Relaxed crystal structures

Ta7Te24I10 (P-1), relaxed in r2SCAN+rVV10:
{"group": "P-1", "cell": {"a": 6.854, "b": 7.802, "c": 26.569, "alpha": 94.39, "beta": 90.95, "gamma": 101.77}, "sites": [["Ta", "1a", 0, 0, 0], ["Ta", "2i", 0.1087, 0.4315, 0.2148], ["Ta", "2i", 0.2505, 0.998, 0.5003], ["Ta", "2i", 0.391, 0.5717, 0.7852], ["Te", "2i", 0.0058, 0.0071, 0.5867], ["Te", "2i", 0.0684, 0.2872, 0.4825], ["Te", "2i", 0.0798, 0.3146, 0.7341], ["Te", "2i", 0.0958, 0.3558, 0.8406], ["Te", "2i", 0.1856, 0.7823, 0.7292], ["Te", "2i", 0.2035, 0.8341, 0.8337], ["Te", "2i", 0.2903, 0.1423, 0.2322], ["Te", "2i", 0.3535, 0.4312, 0.128], ["Te", "2i", 0.3662, 0.4392, 0.3012], ["Te", "2i", 0.4268, 0.7184, 0.1982], ["Te", "2i", 0.4384, 0.7408, 0.4499], ["Te", "2i", 0.4562, 0.7868, 0.5561], ["I", "2i", 0.1005, 0.4349, 0.6229], ["I", "2i", 0.1554, 0.7248, 0.9566], ["I", "2i", 0.2355, 0.9962, 0.0854], ["I", "2i", 0.3029, 0.2358, 0.9631], ["I", "2i", 0.4587, 0.8541, 0.3361]]}

Ba3TaTe5 (P-62m), relaxed in r2SCAN+rVV10:
{"group": "P-62m", "cell": {"a": 10.17, "c": 6.67}, "sites": [["Ba", "3f", 0.3832, 0, 0], ["Ba", "3g", 0.6158, 0, 0.5], ["Ta", "2e", 0, 0, 0.205], ["Te", "3f", 0.7551, 0, 0], ["Te", "3g", 0.2224, 0, 0.5], ["Te", "4h", "1/3", "2/3", 0.2505]]}

K3TaTe5 (P-62m), relaxed in r2SCAN+rVV10:
{"group": "P-62m", "cell": {"a": 10.386, "c": 6.386}, "sites": [["K", "3f", 0.394, 0, 0], ["K", "3g", 0.6141, 0, 0.5], ["Ta", "2e", 0, 0, 0.2501], ["Te", "3f", 0.7783, 0, 0], ["Te", "3g", 0.222, 0, 0.5], ["Te", "4h", "1/3", "2/3", 0.2814]]}

Rb3TaTe5 (P63/m), relaxed in r2SCAN+rVV10:
{"group": "P6_3/m", "cell": {"a": 10.776, "c": 6.441}, "sites": [["Ta", "2b", 0, 0, 0], ["Te", "6h", 0.2094, -0.0073, 0.25], ["Rb", "6h", 0.6161, 0.0117, 0.25], ["Te", "4f", "1/3", "2/3", 0.0349]]}

Rb3TaTe5 (P63/m), relaxed in r2SCAN:
{"group": "P6_3/m", "cell": {"a": 10.985, "c": 6.496}, "sites": [["Ta", "2b", 0, 0, 0], ["Te", "6h", 0.2051, -0.0071, 0.25], ["Rb", "6h", 0.6188, 0.0116, 0.25], ["Te", "4f", "1/3", "2/3", 0.0365]]}

Cs3TaTe5 (P63/m), relaxed in r2SCAN+rVV10:
{"group": "P6_3/m", "cell": {"a": 11.321, "c": 6.449}, "sites": [["Ta", "2b", 0, 0, 0], ["Te", "6h", 0.1997, -0.0058, 0.25], ["Cs", "6h", 0.617, 0.0098, 0.25], ["Te", "4f", "1/3", "2/3", 0.0356]]}

Cs3Rb3Ta2Te10 (P-62m), relaxed in r2SCAN+rVV10:
{"group": "P-62m", "cell": {"a": 11.05, "c": 6.46}, "sites": [["Cs", "3f", 0.3961, 0, 0], ["Rb", "3g", 0.6188, 0, 0.5], ["Ta", "2e", 0, 0, 0.2496], ["Te", "3f", 0.7923, 0, 0], ["Te", "3g", 0.2075, 0, 0.5], ["Te", "4h", "1/3", "2/3", 0.2856]]}

Rb3TaTe5 (P-62m), relaxed in r2SCAN+rVV10:
{"group": "P-62m", "cell": {"a": 10.811, "c": 6.416}, "sites": [["Rb", "3f", 0.393, 0, 0], ["Rb", "3g", 0.6151, 0, 0.5], ["Ta", "2e", 0, 0, 0.2501], ["Te", "3f", 0.7875, 0, 0], ["Te", "3g", 0.213, 0, 0.5], ["Te", "4h", "1/3", "2/3", 0.2826]]}

CsRb2TaTe5 (P21), relaxed in r2SCAN+rVV10:
{"group": "P2_1", "cell": {"a": 11.011, "b": 6.473, "c": 10.951, "beta": 120.33}, "sites": [["Ta", "2a", 0.0127, 0, 0.9855], ["Te", "2a", 0.2029, 0.2643, 0.9899], ["Te", "2a", 0.0044, 0.2352, 0.2113], ["Te", "2a", 0.7896, 0.25, 0.795], ["Rb", "2a", 0.6171, 0.2539, 0.0059], ["Rb", "2a", 0.9836, 0.2476, 0.6037], ["Cs", "2a", 0.4007, 0.2494, 0.3894], ["Te", "2a", 0.3252, 0.0367, 0.6774], ["Te", "2a", 0.3254, 0.4649, 0.6707]]}

CsRb2TaTe5 (Cm), relaxed in r2SCAN+rVV10:
{"group": "Cm", "cell": {"a": 9.04, "b": 14.846, "c": 7.17, "beta": 129.36}, "sites": [["Ta", "2a", 0, 0, 0], ["Te", "2a", -0.1325, 0, 0.5619], ["Te", "4b", 0.8583, 0.1433, 0.0684], ["Te", "4b", 0.35, 0.0925, 0.2293], ["Cs", "2a", 0.4036, 0, 0.785], ["Rb", "4b", 0.3201, 0.2664, 0.5584]]}

CsRb2TaTe5 (P1), relaxed in r2SCAN+rVV10:
{"group": "P1", "cell": {"a": 10.996, "b": 6.469, "c": 10.955, "alpha": 89.96, "beta": 119.97, "gamma": 90.05}, "sites": [["Ta", "1a", 0.0225, 0, 0.9994], ["Ta", "1a", 0.9773, 0.4999, -0.0006], ["Te", "1a", 0.2054, 0.2682, 0.9933], ["Te", "1a", 0.7956, 0.7676, 0.0075], ["Te", "1a", 0.0055, 0.2438, 0.2103], ["Te", "1a", 0.9965, 0.7443, 0.7898], ["Te", "1a", 0.7878, 0.2433, 0.7966], ["Te", "1a", 0.2115, 0.7431, 0.2034], ["Rb", "1a", 0.6248, 0.255, 0.0233], ["Rb", "1a", 0.3888, 0.7563, 1.0008], ["Rb", "1a", 0.9914, 0.2518, 0.6109], ["Cs", "1a", 0.0205, 0.7485, 0.407], ["Cs", "1a", 0.3985, 0.2472, 0.3949], ["Rb", "1a", 0.6103, 0.75, 0.6227], ["Te", "1a", 0.3394, 0.042, 0.6901], ["Te", "1a", 0.3509, 0.4704, 0.6887], ["Te", "1a", 0.6707, 0.537, 0.3375], ["Te", "1a", 0.671, 0.9657, 0.3419]]}
